Relaxed surfaces of VFeSi2O6 (Pbca)

Miller indices refer to the conventional cell with roughly a = 18.6 Å, b = 9.1 Å, c = 5.2 Å. A slab's termination, or an adsorbate's site, needn't be the most stable one. Unless it was free, the lattice is the bulk crystal's, which may come from another functional.

A (010) slab (8 Fe, 48 O, 16 Si and 8 V atoms), relaxed in r2SCAN+U:
80
Lattice="5.209 0 0 0 18.6069 0 0 0 23.5945" pbc="T T F"
O 4.68 5.734 6.001
O 3.128 15.038 6.004
O 1.808 8.118 6.219
O 0.789 17.422 6.218
Fe 3.349 7.034 6.279
Fe 4.459 16.337 6.278
Si 4.907 5.032 7.422
Si 2.898 14.335 7.424
O 1.511 1.097 7.535
O 4.911 3.43 7.478
Si 1.138 8.797 7.493
O 1.083 10.399 7.536
O 2.893 12.733 7.479
Si 1.459 18.102 7.493
V 3.212 2.264 7.568
V 4.594 11.568 7.57
O 4.741 8.302 7.776
O 3.063 17.607 7.777
O 1.017 5.591 8.229
O 1.577 14.896 8.228
O 3.621 5.663 8.279
O 4.182 14.963 8.284
O 2.12 8.296 8.775
O 0.476 17.601 8.774
O 4.082 1.064 9.048
Si 3.701 8.738 9.025
O 3.724 10.366 9.047
Si 4.104 18.042 9.026
V 0.613 2.308 9.083
O 2.376 3.463 9.065
Si 2.328 5.085 9.076
V 1.984 11.611 9.084
O 0.222 12.766 9.068
Si 0.269 14.388 9.078
Fe 0.706 7.056 10.435
O 4.213 8.027 10.36
Fe 1.893 16.36 10.434
O 3.594 17.331 10.361
O 2.207 5.776 10.52
O 0.392 15.079 10.521
O 4.828 3.528 10.571
O 2.977 12.831 10.57
O 1.616 1.278 10.734
Fe 3.321 2.247 10.661
O 0.981 10.582 10.735
Fe 4.483 11.548 10.663
Si 4.919 4.219 12.015
O 4.968 5.841 12.03
V 3.207 6.996 12.009
O 1.469 8.241 12.047
Si 2.888 13.522 12.014
O 2.839 15.144 12.03
V 4.6 16.299 12.009
O 1.129 17.545 12.046
Si 1.105 0.566 12.069
Si 1.493 9.869 12.068
O 4.731 1.006 12.317
O 3.076 10.309 12.316
O 0.98 3.645 12.85
O 3.586 3.707 12.824
O 4.223 13.009 12.82
O 1.619 12.948 12.851
O 2.145 1.001 13.318
O 0.453 10.304 13.318
V 0.6 7.04 13.525
V 1.998 16.343 13.525
Si 3.751 0.506 13.6
O 2.299 5.872 13.616
O 4.109 8.207 13.556
Si 4.056 9.809 13.6
O 0.298 15.175 13.616
O 3.697 17.51 13.557
Si 2.292 4.27 13.67
Si 0.306 13.572 13.669
Fe 0.757 2.266 14.821
Fe 1.84 11.569 14.822
O 4.424 1.185 14.873
O 3.383 10.488 14.873
O 2.098 3.56 15.092
O 0.498 12.863 15.091

A (010) slab with CO added as an adsorbate (1 C, 8 Fe, 49 O, 16 Si and 8 V atoms), relaxed in r2SCAN+U with the first 24 atoms held:
82
Lattice="5.209 0 0 0 18.6069 0 0 0 23.5945" pbc="T T F"
O 4.68 5.734 6.001
O 3.128 15.038 6.004
O 1.808 8.118 6.219
O 0.789 17.422 6.218
Fe 3.349 7.034 6.279
Fe 4.459 16.337 6.278
Si 4.907 5.032 7.422
Si 2.898 14.335 7.424
O 1.511 1.097 7.535
O 4.911 3.43 7.478
Si 1.138 8.797 7.493
O 1.083 10.399 7.536
O 2.893 12.733 7.479
Si 1.459 18.102 7.493
V 3.212 2.264 7.568
V 4.594 11.568 7.57
O 4.741 8.302 7.776
O 3.063 17.607 7.777
O 1.017 5.591 8.229
O 1.577 14.896 8.228
O 3.621 5.663 8.279
O 4.182 14.963 8.284
O 2.12 8.296 8.775
O 0.476 17.601 8.774
O 4.078 1.061 9.05
Si 3.702 8.737 9.027
Si 4.103 18.038 9.028
V 0.605 2.306 9.086
O 2.368 3.463 9.064
Si 2.328 5.086 9.077
O 3.732 10.364 9.052
V 2 11.612 9.09
O 0.24 12.766 9.056
Si 0.269 14.39 9.077
Fe 0.712 7.065 10.439
O 4.212 8.026 10.363
Fe 1.886 16.358 10.447
O 3.589 17.332 10.363
O 2.209 5.78 10.519
O 0.38 15.085 10.516
O 4.799 3.521 10.581
Fe 4.53 11.566 10.646
O 3.037 12.826 10.575
O 1.602 1.269 10.737
Fe 3.305 2.235 10.653
O 0.995 10.564 10.743
Si 4.939 4.214 12.021
O 4.973 5.838 12.026
V 3.211 6.993 12.013
Si 2.826 13.51 12.018
O 2.822 15.137 12.02
V 4.584 16.286 12.015
Si 1.091 0.556 12.072
O 1.471 8.241 12.061
Si 1.496 9.871 12.089
O 1.114 17.537 12.051
O 4.72 1.001 12.328
O 3.068 10.31 12.358
O 1.439 12.956 12.634
O 1.049 3.646 12.782
O 3.653 3.715 12.911
O 4.065 13.017 12.976
O 2.13 0.995 13.323
O 0.452 10.295 13.349
V 0.601 7.027 13.524
V 1.978 16.319 13.526
Si 3.734 0.494 13.606
O 2.307 5.873 13.623
O 4.111 8.197 13.569
Si 4.047 9.8 13.624
Si 0.268 13.552 13.637
O 0.277 15.16 13.617
O 3.677 17.5 13.559
Si 2.309 4.269 13.676
Fe 0.738 2.254 14.805
O 4.404 1.175 14.881
O 3.391 10.455 14.922
Fe 1.689 11.332 15.037
O 0.594 12.863 15.049
O 2.049 3.571 15.094
C 0.721 10.486 16.704
O 0.179 10.239 17.659

A (010) slab with CO added as an adsorbate (1 C, 8 Fe, 49 O, 16 Si and 8 V atoms), relaxed in r2SCAN+U with the first 24 atoms held:
82
Lattice="5.209 0 0 0 18.6069 0 0 0 23.5945" pbc="T T F"
O 4.68 5.734 6.001
O 3.128 15.038 6.004
O 1.808 8.118 6.219
O 0.789 17.422 6.218
Fe 3.349 7.034 6.279
Fe 4.459 16.337 6.278
Si 4.907 5.032 7.422
Si 2.898 14.335 7.424
O 1.511 1.097 7.535
O 4.911 3.43 7.478
Si 1.138 8.797 7.493
O 1.083 10.399 7.536
O 2.893 12.733 7.479
Si 1.459 18.102 7.493
V 3.212 2.264 7.568
V 4.594 11.568 7.57
O 4.741 8.302 7.776
O 3.063 17.607 7.777
O 1.017 5.591 8.229
O 1.577 14.896 8.228
O 3.621 5.663 8.279
O 4.182 14.963 8.284
O 2.12 8.296 8.775
O 0.476 17.601 8.774
O 4.081 1.063 9.046
Si 3.702 8.736 9.026
O 3.726 10.365 9.049
Si 4.103 18.042 9.024
V 0.611 2.304 9.087
O 2.372 3.462 9.066
Si 2.328 5.085 9.077
V 1.992 11.614 9.086
O 0.23 12.767 9.064
Si 0.269 14.391 9.078
Fe 0.709 7.059 10.437
O 4.214 8.028 10.361
O 3.587 17.336 10.359
O 2.21 5.777 10.519
O 0.382 15.083 10.52
Fe 1.881 16.37 10.459
O 4.813 3.521 10.576
Fe 4.5 11.55 10.648
O 3.014 12.838 10.586
O 1.614 1.253 10.734
Fe 3.312 2.237 10.658
O 0.988 10.575 10.73
Si 4.932 4.217 12.017
O 4.974 5.841 12.027
V 3.212 6.995 12.009
O 1.473 8.241 12.047
Si 2.841 13.533 12.024
O 2.811 15.157 12.038
V 4.581 16.306 12.002
Si 1.104 0.551 12.076
Si 1.496 9.869 12.068
O 1.133 17.528 12.093
O 4.732 1.005 12.317
O 3.075 10.315 12.325
O 1.496 12.956 12.734
O 1.018 3.647 12.814
O 3.623 3.713 12.868
O 4.098 13.034 12.956
O 2.14 1.017 13.32
O 0.456 10.308 13.318
V 0.604 7.037 13.525
O 3.67 17.519 13.527
Si 3.742 0.51 13.594
O 2.306 5.876 13.618
O 4.114 8.209 13.555
Si 4.061 9.81 13.603
O 0.266 15.195 13.592
V 2.006 16.298 13.609
Si 2.303 4.272 13.673
Si 0.267 13.591 13.66
Fe 0.75 2.263 14.807
Fe 1.865 11.586 14.795
O 4.418 1.175 14.873
O 3.396 10.491 14.879
O 2.075 3.568 15.093
O 0.565 12.912 15.08
C 2.813 15.3 15.325
O 3.243 14.868 16.273

A (010) slab with H2O added as an adsorbate (8 Fe, 2 H, 49 O, 16 Si and 8 V atoms), relaxed in r2SCAN+U with the first 24 atoms held:
83
Lattice="5.209 0 0 0 18.6069 0 0 0 23.5945" pbc="T T F"
O 4.68 5.734 6.001
O 3.128 15.038 6.004
O 1.808 8.118 6.219
O 0.789 17.422 6.218
Fe 3.349 7.034 6.279
Fe 4.459 16.337 6.278
Si 4.907 5.032 7.422
Si 2.898 14.335 7.424
O 1.511 1.097 7.535
O 4.911 3.43 7.478
Si 1.138 8.797 7.493
O 1.083 10.399 7.536
O 2.893 12.733 7.479
Si 1.459 18.102 7.493
V 3.212 2.264 7.568
V 4.594 11.568 7.57
O 4.741 8.302 7.776
O 3.063 17.607 7.777
O 1.017 5.591 8.229
O 1.577 14.896 8.228
O 3.621 5.663 8.279
O 4.182 14.963 8.284
O 2.12 8.296 8.775
O 0.476 17.601 8.774
O 4.082 1.065 9.048
Si 3.701 8.735 9.025
O 3.724 10.365 9.047
Si 4.103 18.044 9.026
V 0.615 2.309 9.081
O 2.377 3.465 9.065
Si 2.327 5.087 9.077
V 1.989 11.609 9.088
O 0.228 12.766 9.065
Si 0.268 14.388 9.078
O 4.209 8.029 10.362
Fe 1.884 16.366 10.432
O 3.59 17.334 10.36
O 2.211 5.774 10.523
Fe 0.709 7.063 10.455
O 0.385 15.082 10.52
O 4.839 3.53 10.565
O 3.005 12.827 10.586
O 1.614 1.282 10.737
Fe 3.321 2.257 10.661
O 0.982 10.565 10.729
Fe 4.495 11.541 10.652
Si 4.912 4.232 12.004
O 4.975 5.849 12.021
V 3.212 7 12.009
Si 2.848 13.524 12.024
O 2.82 15.148 12.025
V 4.586 16.3 12.008
O 1.118 17.546 12.042
Si 1.097 0.567 12.065
O 1.472 8.233 12.063
Si 1.491 9.857 12.068
O 4.726 1.01 12.322
O 3.066 10.324 12.322
O 3.56 3.699 12.777
O 1.516 12.958 12.764
O 0.963 3.658 12.858
O 4.12 13.031 12.937
O 2.133 1.002 13.321
O 0.451 10.312 13.313
O 4.104 8.216 13.538
V 1.984 16.345 13.523
Si 3.74 0.507 13.601
V 0.587 7.01 13.595
Si 4.056 9.814 13.594
O 0.279 15.188 13.621
O 3.685 17.513 13.556
Si 2.289 4.247 13.663
O 2.356 5.861 13.679
Si 0.27 13.585 13.677
Fe 0.749 2.262 14.799
H 3.744 5.966 14.779
Fe 1.856 11.574 14.785
O 4.409 1.19 14.876
O 3.393 10.484 14.879
O 4.694 5.809 15.011
O 2.118 3.533 15.087
O 0.547 12.887 15.091
H 4.763 5.708 15.963

A (010) slab with H2O added as an adsorbate (8 Fe, 2 H, 49 O, 16 Si and 8 V atoms), relaxed in r2SCAN+U with the first 24 atoms held:
83
Lattice="5.209 0 0 0 18.6069 0 0 0 23.5945" pbc="T T F"
O 4.68 5.734 6.001
O 3.128 15.038 6.004
O 1.808 8.118 6.219
O 0.789 17.422 6.218
Fe 3.349 7.034 6.279
Fe 4.459 16.337 6.278
Si 4.907 5.032 7.422
Si 2.898 14.335 7.424
O 1.511 1.097 7.535
O 4.911 3.43 7.478
Si 1.138 8.797 7.493
O 1.083 10.399 7.536
O 2.893 12.733 7.479
Si 1.459 18.102 7.493
V 3.212 2.264 7.568
V 4.594 11.568 7.57
O 4.741 8.302 7.776
O 3.063 17.607 7.777
O 1.017 5.591 8.229
O 1.577 14.896 8.228
O 3.621 5.663 8.279
O 4.182 14.963 8.284
O 2.12 8.296 8.775
O 0.476 17.601 8.774
Si 3.702 8.735 9.026
O 3.726 10.364 9.047
Si 4.104 18.04 9.026
O 4.079 1.062 9.051
V 0.604 2.312 9.085
O 2.367 3.465 9.061
Si 2.327 5.091 9.078
V 1.991 11.608 9.088
O 0.23 12.764 9.064
Si 0.268 14.385 9.077
O 4.216 8.028 10.36
Fe 1.89 16.355 10.433
O 3.59 17.334 10.362
O 2.219 5.772 10.525
Fe 0.721 7.071 10.463
O 0.385 15.081 10.518
Fe 3.301 2.254 10.64
O 4.796 3.525 10.595
O 3.012 12.826 10.581
O 1.608 1.271 10.732
O 0.991 10.565 10.728
Fe 4.497 11.531 10.658
Si 4.964 4.236 12.026
O 5.004 5.853 12.029
V 3.231 6.999 12.014
Si 2.849 13.519 12.02
O 2.822 15.144 12.022
V 4.588 16.291 12.007
O 1.122 17.539 12.046
Si 1.098 0.556 12.063
O 1.492 8.236 12.06
Si 1.507 9.86 12.067
O 4.734 1.007 12.335
O 3.084 10.327 12.315
O 1.103 3.667 12.742
O 1.513 12.957 12.75
O 4.118 13.028 12.937
O 3.707 3.72 12.958
O 2.135 1 13.321
O 0.468 10.314 13.313
O 4.123 8.218 13.528
V 1.984 16.329 13.526
Si 3.742 0.496 13.604
V 0.613 7.025 13.613
Si 4.072 9.814 13.591
O 0.278 15.181 13.619
O 3.683 17.505 13.553
Si 2.334 4.27 13.673
O 2.388 5.878 13.692
Si 0.272 13.577 13.673
Fe 0.763 2.216 14.765
Fe 1.861 11.563 14.8
O 4.405 1.174 14.886
H 3.845 6.029 14.945
O 3.405 10.486 14.872
O 2.026 3.578 15.092
O 0.555 12.882 15.086
O 4.788 6.054 15.214
H 5.028 5.203 15.594
